Relaxed surfaces of Zr2IrAl3 (R-3m)

Miller indices refer to the conventional cell with roughly a = 5.2 Å, c = 12.8 Å. A slab's termination, or an adsorbate's site, needn't be the most stable one. Unless it was free, the lattice is the bulk crystal's, which may come from another functional.

A (0001) slab (12 Al, 4 Ir and 8 Zr atoms), relaxed in r2SCAN with the first 12 atoms held:
24
Lattice="5.2767 0 0 -2.6384 4.5698 0 0 0 30.2917" pbc="T T F"
Al 1.319 0.762 11.732
Al 3.958 0.762 11.732
Al 2.638 3.047 11.732
Zr 0 3.047 13.368
Ir 0 0 13.848
Zr 2.638 1.523 14.328
Al 0 1.523 15.964
Al -1.319 3.808 15.964
Al 1.319 3.808 15.964
Zr 2.638 1.523 17.6
Ir 0 3.047 18.08
Zr 0 0 18.56
Al 2.638 0.001 7.59
Al 1.32 2.285 7.59
Al 3.957 2.285 7.59
Zr 0 0 8.919
Ir 2.638 1.523 9.668
Zr 0 3.047 10.14
Al 2.638 0.001 20.189
Al 1.32 2.284 20.189
Al 3.957 2.284 20.189
Zr 0 0 21.829
Ir 2.638 1.523 22.236
Zr 0 3.047 22.687

A (10-14) slab (30 Al, 10 Ir and 20 Zr atoms), relaxed in r2SCAN with the first 16 atoms held:
60
Lattice="7.4186 0 0 0 10.5535 0 0 0 28.0344" pbc="T T F"
Ir 3.797 0 12.714
Al 0.088 2.638 12.714
Ir 3.797 5.277 12.714
Al 0.088 7.915 12.714
Al 1.965 1.319 14.017
Zr 4.775 2.638 13.977
Al 1.965 3.958 14.017
Al 1.965 6.596 14.017
Zr 4.775 7.915 13.977
Al 1.965 9.234 14.017
Zr 6.573 0 14.058
Zr 6.573 5.277 14.058
Al 3.841 0 15.321
Ir 0.132 2.638 15.321
Al 3.841 5.277 15.321
Ir 0.132 7.915 15.321
Al 7.172 2.598 7.6
Ir 4.12 5.346 7.829
Al 1.836 3.97 8.702
Al 1.784 1.324 8.794
Zr 4.625 2.721 8.808
Zr 6.525 5.252 8.842
Al 1.839 6.62 8.84
Zr 6.566 0.005 8.912
Zr 4.624 7.793 8.869
Al 1.773 9.194 8.911
Ir 7.319 7.898 9.942
Al 3.749 10.549 10.036
Ir 0.067 2.673 10.183
Al 3.67 5.287 10.211
Zr 0.993 0.026 11.4
Al 5.611 1.324 11.385
Zr 2.837 2.632 11.404
Al 5.612 3.958 11.417
Zr 0.996 5.263 11.375
Al 5.624 6.592 11.44
Zr 2.861 7.935 11.446
Al 5.629 9.24 11.415
Zr 1.062 0.026 16.584
Al 5.718 1.327 16.619
Zr 2.935 2.665 16.639
Zr 1.098 5.269 16.633
Al 5.737 6.593 16.616
Al 5.723 9.231 16.593
Al 5.741 3.964 16.651
Zr 2.934 7.905 16.658
Al 0.264 7.926 17.824
Ir 3.866 5.311 17.852
Al 0.182 2.634 17.993
Ir 4.034 10.536 18.095
Al 2.157 1.276 19.124
Zr 4.783 2.647 19.122
Al 2.146 3.962 19.242
Zr 6.728 5.359 19.229
Zr 4.824 7.884 19.192
Al 2.094 9.262 19.195
Zr 6.725 10.427 19.166
Al 2.098 6.61 19.334
Ir 7.228 7.982 20.206
Al 4.178 5.234 20.437
